Relaxed structures from a DFT study of Y in place of Zr paired with a vacancy of O at the 180° domain wall on (010) in polar orthorhombic (Pca21) ZrO2

They can include metastable forms and reference structures, such as a clean host or a free molecule. Learned potentials proposed many of the starting structures, and made any amorphous part.

The defect with the wall at one place (O111YZr55, charge +1), relaxed in r2SCAN+rVV10:
167
Lattice="5.0826 5.2714 0 -5.0826 5.2714 0 0.0007 0.0002 35.3542" pbc="T T T"
O -1.265 1.362 0.236
O -3.807 6.52 0.239
O 1.276 6.52 0.239
O -1.265 6.634 0.238
Zr 0.033 2.802 1.183
Zr -2.508 5.084 1.185
Zr 2.574 5.084 1.186
Zr 0.033 8.073 1.184
O -3.153 3.295 2.139
O 1.93 3.295 2.139
O -0.61 4.595 2.138
O -0.61 9.866 2.139
O -0.606 1.958 2.918
O -3.146 5.936 2.919
O 1.936 5.936 2.919
O -0.606 7.229 2.918
Zr 0.046 0.166 3.881
Zr 0.046 5.438 3.881
Zr -2.495 7.731 3.883
Zr 2.588 7.73 3.883
O -1.225 3.876 4.84
O -3.766 4.025 4.84
O 1.317 4.025 4.84
O -1.225 9.147 4.84
O 1.317 1.39 5.26
O -1.224 6.512 5.261
O 3.859 6.512 5.26
O 1.317 6.662 5.26
Zr 0.044 2.806 6.213
Zr -2.498 5.1 6.215
Zr 2.585 5.1 6.215
Zr 0.044 8.077 6.213
O -3.153 3.309 7.182
O 1.93 3.309 7.182
O -0.61 4.6 7.181
O -0.61 9.871 7.181
O -0.618 1.971 7.961
O -3.158 5.941 7.962
O 1.924 5.941 7.961
O -0.618 7.243 7.961
Zr 0.023 0.182 8.911
Zr 0.023 5.454 8.911
Zr -2.518 7.734 8.913
Zr 2.565 7.734 8.913
O 1.265 3.904 9.861
O -1.277 4.017 9.86
O 3.806 4.017 9.86
O 1.266 9.175 9.862
O 1.291 1.386 10.307
O -1.25 6.535 10.31
O 3.833 6.536 10.309
O 1.291 6.657 10.308
Zr -0.013 2.822 11.224
Zr -2.555 5.104 11.227
Zr 2.529 5.104 11.227
Zr -0.013 8.092 11.227
O -1.907 3.321 12.211
O 3.173 3.32 12.211
O 0.632 4.608 12.212
O 0.63 9.881 12.21
O 0.61 1.977 12.984
O -1.936 5.951 12.989
O 3.149 5.954 12.985
O 0.607 7.251 12.987
Zr -0.049 0.191 13.922
Zr -0.051 5.454 13.925
Zr -2.595 7.75 13.923
Zr 2.493 7.752 13.925
O 1.222 3.885 14.916
O -1.315 4.048 14.921
O 3.763 4.048 14.914
O 1.226 9.171 14.911
O 1.207 1.255 15.335
O -1.33 1.421 15.322
O 1.21 6.526 15.324
O -1.334 6.693 15.329
Zr -0.055 8.106 16.244
Zr -0.049 2.817 16.275
Zr -2.592 5.129 16.268
Zr 2.49 5.124 16.257
O -1.907 3.35 17.273
O 3.183 3.353 17.296
O 0.622 4.6 17.265
O 0.621 9.877 17.274
O -1.946 5.982 18.022
O 3.159 5.965 17.989
O 0.612 7.242 17.991
O 0.617 1.972 18.054
Zr -0.058 5.5 18.941
Zr 2.441 7.753 18.93
Zr -0.068 0.188 18.976
Zr -2.6 7.778 18.98
O 1.2 3.945 19.929
O -1.329 4.071 19.944
O 1.218 9.183 19.925
O 3.745 4.081 20.028
O -1.377 1.453 20.3
O 1.186 6.513 20.384
O -1.348 6.731 20.36
O 1.163 1.328 20.505
Zr -0.153 2.912 21.151
Zr -0.028 8.104 21.349
Zr -2.593 5.143 21.357
Zr 2.495 5.128 21.364
O -4.308 4.552 22.292
O -1.778 3.433 22.388
O 0.765 4.33 22.44
O -1.749 8.72 22.494
O 3.295 6.145 22.922
O 0.668 7.132 23.033
O -1.945 6.07 23.06
Y 4.97 5.264 24.102
Zr -0.049 5.385 24.075
Zr 2.492 7.731 24.077
Zr -2.438 7.79 24.214
O 1.188 3.807 25.03
O -1.346 4.056 25.056
O 3.713 3.97 25.217
O 1.234 9.001 25.155
O -3.82 6.546 25.294
O 1.221 6.404 25.403
O -1.365 1.422 25.461
O -1.267 6.644 25.479
Zr -0.061 2.763 26.445
Zr -2.605 5.092 26.461
Zr 2.466 5.103 26.526
Zr -0.018 8.014 26.53
O 0.657 4.543 27.44
O 0.658 9.843 27.434
O -1.873 3.335 27.451
O -1.859 8.587 27.504
O 0.7 1.893 28.109
O -1.844 5.955 28.138
O 3.235 5.966 28.164
O 0.732 7.152 28.16
Zr -0.021 0.14 29.18
Zr -0.026 5.402 29.185
Zr -2.568 7.716 29.181
Zr 2.538 7.733 29.187
O 1.23 3.84 30.124
O -1.307 4.026 30.138
O 3.778 4.029 30.141
O 1.234 9.113 30.12
O -1.288 1.386 30.531
O -3.842 6.482 30.524
O 1.249 6.486 30.534
O -1.292 6.648 30.524
Zr -0.027 2.787 31.53
Zr -2.574 5.084 31.529
Zr 2.513 5.084 31.525
Zr -0.029 8.057 31.521
O -1.91 3.289 32.469
O 0.632 4.582 32.469
O -1.912 8.557 32.469
O 0.632 9.852 32.468
O 0.656 1.942 33.24
O -1.889 5.929 33.24
O 3.195 5.931 33.239
O 0.651 7.217 33.241
Zr 0.002 0.16 34.222
Zr 0.003 5.433 34.222
Zr -2.538 7.718 34.224
Zr 2.542 7.717 34.223
O -1.238 3.881 35.146
O -3.779 4 35.146
O 1.304 4 35.145
O -1.238 9.153 35.147

The defect with the wall at one place (O111YZr55, charge +1), relaxed in r2SCAN+rVV10:
167
Lattice="5.0826 5.2714 0 -5.0826 5.2714 0 0.0007 0.0002 35.3542" pbc="T T T"
O -1.229 1.386 0.215
O -3.771 6.536 0.217
O 1.312 6.536 0.218
O -1.229 6.657 0.216
Zr 0.075 2.822 1.133
Zr -2.467 5.105 1.136
Zr 2.617 5.104 1.136
Zr 0.075 8.092 1.136
O -3.111 3.32 2.119
O 1.969 3.321 2.119
O -0.57 4.608 2.121
O -0.568 9.882 2.118
O -0.548 1.977 2.892
O -3.087 5.955 2.894
O 1.998 5.951 2.897
O -0.545 7.251 2.895
Zr 0.112 0.191 3.831
Zr 0.114 5.454 3.834
Zr 2.657 7.75 3.832
Zr -2.43 7.753 3.834
O -1.16 3.885 4.825
O -3.701 4.048 4.823
O 1.378 4.048 4.83
O -1.163 9.171 4.82
O -1.145 1.255 5.243
O -1.147 6.526 5.232
O -3.691 6.693 5.23
O 1.396 6.693 5.237
Zr 0.111 2.818 6.184
Zr -2.427 5.124 6.166
Zr 2.654 5.129 6.177
Zr 0.117 8.107 6.153
O -3.121 3.353 7.205
O 1.969 3.351 7.183
O -0.56 4.601 7.174
O -0.559 9.877 7.184
O -3.097 5.965 7.898
O 2.008 5.983 7.931
O -0.55 7.242 7.901
O -0.555 1.972 7.963
Zr -2.379 7.754 8.84
Zr 0.13 0.188 8.886
Zr 0.12 5.5 8.851
Zr 2.662 7.778 8.89
O -1.138 3.946 9.838
O -1.156 9.184 9.835
O -3.684 4.081 9.938
O 1.391 4.071 9.853
O -3.644 6.725 10.21
O -1.124 6.513 10.293
O 1.411 6.731 10.27
O -1.101 1.329 10.415
Zr 0.216 2.913 11.06
Zr -2.433 5.128 11.273
Zr 2.656 5.144 11.267
Zr 0.09 8.104 11.258
O 4.37 4.553 12.202
O 1.841 3.433 12.297
O -0.702 4.332 12.348
O -3.271 3.448 12.402
O -3.232 6.144 12.832
O -0.606 7.134 12.943
O 2.008 6.069 12.97
Y -4.908 5.265 14.012
Zr 0.11 5.386 13.984
Zr -2.43 7.732 13.987
Zr 2.499 7.791 14.123
O -1.127 3.807 14.938
O 1.407 4.057 14.966
O -3.652 3.971 15.125
O -1.172 9.002 15.064
O -1.201 1.275 15.204
O -1.16 6.405 15.312
O 1.328 6.644 15.388
O -3.657 6.695 15.37
Zr 0.123 2.764 16.355
Zr -2.404 5.104 16.435
Zr 2.667 5.093 16.37
Zr 0.08 8.015 16.44
O -0.595 4.544 17.348
O -0.597 9.844 17.343
O -3.163 3.317 17.413
O 1.935 3.335 17.36
O -0.638 1.894 18.018
O 1.906 5.956 18.047
O -3.174 5.967 18.073
O -0.671 7.153 18.069
Zr 0.083 0.141 19.089
Zr 0.088 5.403 19.093
Zr -2.477 7.734 19.096
Zr 2.63 7.716 19.089
O -1.168 3.841 20.033
O -3.716 4.03 20.05
O 1.369 4.027 20.047
O -1.172 9.114 20.029
O -1.187 6.487 20.442
O 3.903 6.483 20.433
O 1.354 6.649 20.433
O -3.733 6.658 20.439
Zr 0.089 2.788 21.438
Zr -2.451 5.085 21.434
Zr 2.636 5.085 21.438
Zr 0.091 8.058 21.43
O -3.109 3.286 22.378
O 1.972 3.29 22.378
O -0.57 4.583 22.378
O -0.571 9.853 22.377
O -0.594 1.942 23.148
O -3.133 5.932 23.147
O 1.951 5.93 23.148
O -0.589 7.217 23.149
Zr 0.06 0.161 24.131
Zr 0.06 5.434 24.13
Zr -2.48 7.718 24.131
Zr 2.6 7.719 24.132
O 1.3 3.882 25.055
O -1.242 4.001 25.053
O 3.841 4.001 25.054
O 1.3 9.154 25.055
O -1.214 6.521 25.502
O 3.869 6.52 25.501
O -3.756 6.634 25.499
O 1.326 6.635 25.5
Zr 0.029 2.803 26.445
Zr -2.512 5.085 26.448
Zr 2.57 5.085 26.448
Zr 0.029 8.074 26.447
O -1.868 3.296 27.401
O -4.411 4.596 27.401
O 0.672 4.596 27.401
O -1.868 8.567 27.401
O 0.669 1.958 28.18
O -1.874 5.936 28.181
O 3.208 5.937 28.181
O 0.668 7.23 28.181
Zr 0.016 0.167 29.144
Zr 0.016 5.438 29.144
Zr -2.525 7.731 29.146
Zr 2.557 7.731 29.146
O 1.287 3.877 30.102
O -1.255 4.026 30.102
O 3.828 4.026 30.102
O 1.287 9.148 30.102
O -1.255 1.391 30.522
O -3.797 6.512 30.523
O 1.286 6.512 30.523
O -1.255 6.662 30.522
Zr 0.019 2.806 31.476
Zr -2.522 5.101 31.478
Zr 2.56 5.101 31.478
Zr 0.018 8.078 31.476
O -1.867 3.31 32.444
O -4.41 4.601 32.444
O 0.673 4.601 32.444
O -1.867 8.581 32.444
O 0.681 1.972 33.223
O -1.861 5.942 33.224
O 3.221 5.942 33.224
O 0.681 7.243 33.224
Zr 0.039 0.182 34.174
Zr 0.04 5.455 34.174
Zr -2.502 7.735 34.176
Zr 2.581 7.735 34.176
O -1.202 3.905 35.124
O -3.743 4.017 35.123
O 1.34 4.017 35.122
O -1.203 9.175 35.124

The defect with the wall at one place (O111YZr55, charge +1), relaxed in r2SCAN+rVV10:
167
Lattice="5.0826 5.2714 0 -5.0826 5.2714 0 0.0007 0.0002 35.3542" pbc="T T T"
O -1.281 1.375 0.229
O -3.823 6.529 0.23
O 1.259 6.529 0.23
O -1.281 6.646 0.229
Zr 0.018 2.812 1.161
Zr -2.524 5.095 1.163
Zr 2.559 5.095 1.163
Zr 0.018 8.084 1.161
O -3.17 3.308 2.13
O 1.913 3.308 2.13
O -0.627 4.604 2.13
O -0.627 9.875 2.13
O -0.617 1.971 2.91
O -3.157 5.944 2.91
O 1.925 5.945 2.91
O -0.617 7.242 2.909
Zr 0.034 0.178 3.859
Zr 0.034 5.45 3.859
Zr -2.507 7.741 3.861
Zr 2.575 7.74 3.861
O -1.242 3.889 4.831
O -3.782 4.034 4.831
O 1.301 4.035 4.83
O -1.241 9.159 4.832
O 1.308 1.402 5.251
O -1.233 6.521 5.252
O 3.85 6.522 5.251
O 1.308 6.673 5.252
Zr 0.031 2.817 6.189
Zr -2.511 5.111 6.192
Zr 2.572 5.112 6.194
Zr 0.031 8.087 6.193
O -3.167 3.322 7.173
O 1.915 3.322 7.171
O -0.626 4.609 7.174
O -0.625 9.88 7.173
O -0.625 1.985 7.949
O 1.917 5.949 7.954
O -3.169 5.951 7.953
O -0.628 7.254 7.954
Zr 0.013 0.197 8.888
Zr 0.014 5.462 8.892
Zr -2.532 7.741 8.889
Zr 2.559 7.747 8.892
O 3.795 4.024 9.848
O 1.259 9.194 9.848
O 1.255 3.908 9.85
O -1.282 4.024 9.855
O 1.282 1.399 10.307
O -1.259 6.545 10.302
O 3.826 6.545 10.296
O 1.283 6.675 10.296
Zr -0.021 2.828 11.218
Zr -2.566 5.118 11.211
Zr 2.517 5.114 11.2
Zr -0.028 8.116 11.186
O -1.919 3.329 12.195
O 3.17 3.333 12.216
O 0.609 4.622 12.186
O 0.608 9.897 12.196
O 0.599 1.988 13.018
O 3.137 5.946 12.957
O -1.965 5.966 12.987
O 0.593 7.261 12.958
Zr -0.061 0.191 13.921
Zr -0.053 5.506 13.885
Zr 2.448 7.747 13.876
Zr -2.593 7.773 13.924
O 1.209 3.954 14.863
O -1.321 4.064 14.877
O 1.228 9.191 14.861
O 3.754 4.072 14.963
O -1.365 1.446 15.25
O 1.197 6.519 15.331
O -1.338 6.724 15.307
O 1.176 1.335 15.452
Zr -0.143 2.916 16.087
Zr -2.585 5.142 16.297
Zr 2.504 5.124 16.302
Zr -0.02 8.104 16.288
O -4.305 4.556 17.229
O -1.773 3.429 17.325
O 0.767 4.335 17.375
O -1.747 8.718 17.43
O 3.286 6.138 17.869
O -1.942 6.066 18.002
O 0.666 7.139 17.978
Y 4.971 5.264 19.041
Zr -0.045 5.386 19.015
Zr 2.494 7.731 19.018
Zr -2.434 7.788 19.153
O 1.19 3.806 19.967
O -1.343 4.057 19.996
O 1.236 9.002 20.095
O 3.715 3.97 20.156
O -3.818 6.546 20.231
O 1.223 6.404 20.343
O -1.362 1.423 20.4
O -1.264 6.644 20.419
Zr -0.059 2.763 21.384
Zr -2.603 5.092 21.401
Zr 2.468 5.104 21.465
Zr -0.016 8.014 21.47
O -1.869 3.336 22.392
O 0.662 4.541 22.381
O -1.853 8.59 22.447
O 0.664 9.841 22.377
O 0.703 1.891 23.045
O -1.842 5.957 23.075
O 3.237 5.967 23.101
O 0.734 7.15 23.098
Zr -0.026 0.138 24.118
Zr -0.03 5.4 24.123
Zr -2.572 7.717 24.119
Zr 2.535 7.735 24.126
O 1.224 3.834 25.071
O -1.313 4.032 25.085
O 3.772 4.035 25.089
O 1.229 9.107 25.067
O -1.292 1.394 25.465
O -3.845 6.474 25.459
O 1.245 6.478 25.469
O -1.296 6.656 25.459
Zr -0.029 2.782 26.474
Zr -2.576 5.089 26.473
Zr 2.511 5.089 26.469
Zr -0.031 8.052 26.465
O -1.882 3.308 27.436
O 0.66 4.563 27.437
O -1.884 8.575 27.436
O 0.66 9.833 27.436
O 0.675 1.92 28.159
O -1.87 5.952 28.16
O 3.215 5.953 28.158
O 0.67 7.195 28.161
Zr -0.022 0.15 29.165
Zr -0.021 5.423 29.164
Zr -2.562 7.728 29.166
Zr 2.518 7.728 29.165
O 1.238 3.856 30.119
O -1.304 4.026 30.119
O 3.779 4.026 30.119
O 1.238 9.128 30.12
O -1.297 1.386 30.525
O -3.84 6.497 30.526
O 1.244 6.497 30.527
O -1.297 6.657 30.526
Zr -0.031 2.796 31.502
Zr -2.571 5.091 31.504
Zr 2.511 5.091 31.505
Zr -0.031 8.068 31.503
O -1.915 3.298 32.459
O 3.167 3.298 32.459
O 0.624 4.592 32.458
O 0.624 9.864 32.459
O 0.637 1.958 33.233
O -1.905 5.937 33.234
O 3.177 5.937 33.234
O 0.638 7.229 33.234
Zr -0.011 0.172 34.2
Zr -0.012 5.443 34.2
Zr -2.553 7.727 34.201
Zr 2.53 7.727 34.202
O -1.255 3.894 35.138
O -3.795 4.009 35.136
O 1.288 4.009 35.136
O -1.255 9.165 35.138

The defect with the wall at one place (O111YZr55, charge +1), relaxed in r2SCAN+rVV10:
167
Lattice="5.0826 5.2714 0 -5.0826 5.2714 0 0.0007 0.0002 35.3542" pbc="T T T"
O -1.283 1.378 0.228
O -3.826 6.533 0.23
O 1.257 6.532 0.23
O -1.283 6.649 0.228
Zr 0.014 2.815 1.162
Zr -2.527 5.099 1.164
Zr 2.556 5.099 1.164
Zr 0.015 8.087 1.161
O -3.177 3.314 2.132
O 1.905 3.314 2.132
O -0.634 4.606 2.132
O -0.634 9.877 2.132
O -0.624 1.975 2.908
O -3.164 5.95 2.909
O 1.919 5.95 2.909
O -0.624 7.246 2.908
Zr 0.029 0.182 3.859
Zr 0.029 5.454 3.859
Zr -2.511 7.747 3.861
Zr 2.571 7.746 3.861
O -1.247 3.889 4.838
O -3.787 4.045 4.838
O 1.295 4.045 4.838
O -1.247 9.16 4.838
O 1.302 1.415 5.248
O -1.239 6.52 5.248
O 3.844 6.52 5.249
O 1.301 6.687 5.248
Zr 0.021 2.818 6.195
Zr -2.522 5.122 6.197
Zr 2.561 5.122 6.199
Zr 0.02 8.089 6.197
O -3.209 3.348 7.2
O 1.874 3.347 7.199
O -0.667 4.597 7.198
O 4.417 4.598 7.2
O -0.657 1.975 7.936
O -3.2 5.979 7.935
O 1.885 5.976 7.934
O -0.662 7.243 7.934
Zr 0.019 0.195 8.892
Zr 0.016 5.462 8.892
Zr -2.525 7.758 8.894
Zr 2.563 7.764 8.895
O -1.26 3.902 9.888
O -3.799 4.064 9.882
O 1.283 4.054 9.882
O -1.256 9.172 9.885
O 1.3 1.422 10.303
O -1.242 6.535 10.296
O 3.841 6.532 10.3
O 1.296 6.697 10.285
Zr 0.018 2.829 11.243
Zr -2.525 5.133 11.241
Zr 2.556 5.122 11.22
Zr 0.02 8.105 11.219
O -3.181 3.342 12.205
O 1.909 3.337 12.224
O -0.644 4.626 12.219
O 4.433 4.625 12.244
O -0.625 2.002 13.017
O -3.177 5.967 13.04
O 1.87 5.98 12.966
O -0.645 7.291 12.994
Zr 0.011 0.179 13.946
Zr -0.006 5.515 13.912
Zr 2.509 7.723 13.909
Zr -2.536 7.766 13.95
O -1.304 4.036 14.866
O 1.231 3.964 14.857
O 3.782 4.014 14.947
O 1.259 9.174 14.864
O 3.797 6.537 15.312
O -1.269 6.552 15.344
O 1.273 6.647 15.364
O 1.268 1.465 15.453
Zr -0.126 2.916 16.078
Zr -2.571 5.119 16.307
Zr 2.528 5.091 16.303
Zr -0.004 8.098 16.288
O -4.382 4.625 17.17
O -1.827 3.358 17.292
O 0.698 4.365 17.343
O -1.81 8.655 17.384
O -1.97 6.009 18.04
O 3.18 6.052 17.953
O 0.603 7.189 18.032
Zr -0.027 5.39 19.028
Zr 2.496 7.714 19.037
Y 4.993 5.272 19.053
Zr -2.412 7.767 19.155
O 1.218 3.812 19.949
O -1.319 4.037 19.988
O 3.743 3.953 20.143
O 1.256 9.016 20.094
O -3.802 6.556 20.246
O -1.336 1.412 20.416
O 1.241 6.415 20.367
O -1.247 6.624 20.437
Zr -0.033 2.765 21.382
Zr -2.581 5.083 21.403
Zr 2.494 5.095 21.46
Zr 0.002 8.014 21.471
O -1.858 3.331 22.389
O 0.674 4.545 22.372
O -1.847 8.581 22.438
O 0.673 9.842 22.375
O 0.707 1.894 23.052
O -1.838 5.949 23.084
O 3.24 5.96 23.106
O 0.735 7.157 23.109
Zr -0.013 0.138 24.12
Zr -0.016 5.399 24.123
Zr -2.559 7.714 24.12
Zr 2.546 7.732 24.127
O 1.237 3.835 25.069
O -1.3 4.029 25.083
O 3.785 4.031 25.086
O 1.242 9.109 25.067
O -1.279 1.391 25.466
O -3.833 6.475 25.461
O 1.258 6.478 25.471
O -1.283 6.653 25.462
Zr -0.018 2.783 26.473
Zr -2.564 5.088 26.473
Zr 2.523 5.088 26.469
Zr -0.019 8.052 26.465
O -1.874 3.307 27.436
O 0.668 4.564 27.436
O -1.876 8.574 27.435
O 0.668 9.835 27.434
O 0.681 1.92 28.16
O -1.864 5.951 28.16
O 3.22 5.953 28.159
O 0.676 7.196 28.162
Zr -0.016 0.15 29.164
Zr -0.015 5.423 29.164
Zr -2.557 7.729 29.166
Zr 2.523 7.728 29.165
O 1.243 3.857 30.119
O -1.299 4.027 30.118
O 3.784 4.027 30.119
O 1.243 9.129 30.119
O -1.292 1.387 30.525
O -3.835 6.498 30.526
O 1.248 6.499 30.527
O -1.292 6.658 30.526
Zr -0.027 2.798 31.501
Zr -2.568 5.093 31.504
Zr 2.515 5.092 31.504
Zr -0.027 8.07 31.502
O -1.913 3.3 32.458
O 3.169 3.3 32.459
O 0.626 4.595 32.458
O 0.626 9.866 32.458
O 0.638 1.96 33.233
O -1.905 5.939 33.234
O 3.178 5.939 33.233
O 0.638 7.231 33.233
Zr -0.012 0.174 34.199
Zr -0.012 5.446 34.199
Zr -2.554 7.73 34.201
Zr 2.529 7.73 34.201
O -1.257 3.897 35.138
O -3.797 4.012 35.136
O 1.286 4.012 35.136
O -1.257 9.168 35.138

The defect with the wall at one place (O111YZr55, charge +1), relaxed in r2SCAN+rVV10:
167
Lattice="5.0826 5.2714 0 -5.0826 5.2714 0 0.0007 0.0002 35.3542" pbc="T T T"
O -1.224 1.375 0.224
O -3.766 6.529 0.226
O 1.317 6.529 0.226
O -1.223 6.646 0.224
Zr 0.077 2.812 1.157
Zr -2.464 5.095 1.159
Zr 2.619 5.095 1.159
Zr 0.078 8.084 1.156
O -3.11 3.309 2.127
O 1.973 3.309 2.127
O -0.567 4.602 2.127
O -0.567 9.874 2.127
O -0.553 1.969 2.902
O -3.093 5.946 2.903
O 1.99 5.946 2.903
O -0.553 7.24 2.902
Zr 0.105 0.175 3.854
Zr 0.105 5.448 3.853
Zr -2.436 7.742 3.855
Zr 2.646 7.742 3.855
O -1.168 3.882 4.833
O -3.708 4.04 4.832
O 1.374 4.04 4.833
O -1.168 9.153 4.833
O -1.16 1.242 5.242
O -1.16 6.513 5.242
O -3.702 6.681 5.242
O 1.381 6.68 5.243
Zr 0.103 2.812 6.189
Zr -2.44 5.115 6.192
Zr 2.644 5.115 6.192
Zr 0.102 8.083 6.191
O -3.124 3.34 7.195
O 1.956 3.341 7.196
O -0.584 4.589 7.197
O -0.581 9.862 7.194
O -0.571 1.96 7.925
O -3.111 5.972 7.926
O 1.974 5.969 7.929
O -0.569 7.234 7.927
Zr 0.114 0.187 8.884
Zr 0.116 5.45 8.888
Zr -2.428 7.756 8.888
Zr 2.66 7.754 8.885
O -1.156 3.879 9.885
O -3.697 4.054 9.882
O 1.382 4.054 9.889
O -1.159 9.164 9.88
O -1.14 1.251 10.293
O -1.142 6.522 10.284
O -3.685 6.696 10.282
O 1.401 6.697 10.287
Zr 0.116 2.817 11.24
Zr -2.423 5.125 11.224
Zr 2.658 5.129 11.233
Zr 0.122 8.105 11.21
O 1.977 3.347 12.236
O -0.554 4.603 12.228
O -0.555 9.879 12.237
O -3.116 3.35 12.255
O -0.553 1.975 13.017
O -3.098 5.962 12.959
O 2.002 5.983 12.985
O -0.555 7.245 12.96
Zr 0.119 0.186 13.943
Zr 0.113 5.505 13.907
Zr -2.39 7.748 13.899
Zr 2.653 7.773 13.945
O -1.151 3.956 14.885
O 1.381 4.064 14.889
O -1.168 9.183 14.883
O -3.695 4.066 14.977
O -3.654 6.703 15.281
O 1.399 6.72 15.33
O -1.131 6.52 15.364
O -1.119 1.341 15.453
Zr 0.209 2.917 16.101
Zr -2.44 5.116 16.316
Zr 2.651 5.139 16.32
Zr 0.081 8.107 16.31
O 4.422 4.611 17.21
O 1.9 3.383 17.293
O -3.23 3.416 17.416
O -0.659 4.348 17.378
O -3.174 6.096 17.941
O 1.977 6.017 18.04
O -0.583 7.193 18.047
Y -4.938 5.265 19.075
Zr 0.023 5.411 19.058
Zr -2.488 7.732 19.055
Zr 2.435 7.751 19.161
O 1.234 3.862 19.951
O -1.311 4.017 19.976
O 3.766 3.934 20.077
O -1.224 1.365 20.211
O 1.269 9.043 20.172
O -1.228 6.5 20.412
O -3.716 6.641 20.461
O 1.272 6.562 20.459
Zr 0.014 2.774 21.392
Zr -2.523 5.087 21.448
Zr 2.543 5.073 21.39
Zr -0.059 8.013 21.49
O 0.692 4.568 22.346
O -1.839 3.298 22.37
O -1.888 8.572 22.412
O 0.665 9.844 22.391
O 3.255 5.967 23.044
O 0.688 1.933 23.115
O -1.825 5.952 23.118
O 0.694 7.19 23.149
Zr 0.004 0.151 24.116
Zr 0.018 5.402 24.126
Zr -2.546 7.719 24.146
Zr 2.556 7.728 24.116
O 1.262 3.845 25.077
O -1.276 4.024 25.071
O 3.803 4.029 25.071
O 1.271 9.115 25.072
O -1.267 1.388 25.454
O -3.806 6.482 25.476
O 1.287 6.476 25.472
O -1.256 6.649 25.477
Zr 0.002 2.781 26.472
Zr -2.533 5.086 26.47
Zr 2.551 5.088 26.473
Zr 0.012 8.054 26.462
O -1.846 3.305 27.432
O -4.388 4.564 27.433
O 0.695 4.562 27.434
O -1.844 8.575 27.43
O 0.709 1.926 28.161
O -1.836 5.947 28.165
O 3.256 5.953 28.157
O 0.711 7.195 28.157
Zr 0.024 0.151 29.163
Zr 0.02 5.423 29.162
Zr -2.52 7.727 29.163
Zr 2.561 7.727 29.166
O 1.284 3.857 30.116
O -1.258 4.024 30.116
O 3.824 4.026 30.115
O 1.284 9.128 30.117
O -1.252 1.386 30.524
O -3.793 6.498 30.525
O 1.289 6.498 30.523
O -1.251 6.658 30.525
Zr 0.017 2.796 31.5
Zr -2.523 5.092 31.502
Zr 2.559 5.091 31.502
Zr 0.017 8.068 31.5
O -1.865 3.299 32.456
O -4.408 4.592 32.455
O 0.674 4.592 32.455
O -1.865 8.571 32.456
O 0.69 1.959 33.23
O -1.852 5.936 33.231
O 3.23 5.936 33.23
O 0.691 7.23 33.23
Zr 0.044 0.172 34.196
Zr 0.044 5.444 34.197
Zr -2.498 7.726 34.199
Zr 2.585 7.726 34.198
O -1.197 3.893 35.133
O -3.737 4.009 35.132
O 1.345 4.009 35.132
O -1.197 9.165 35.133
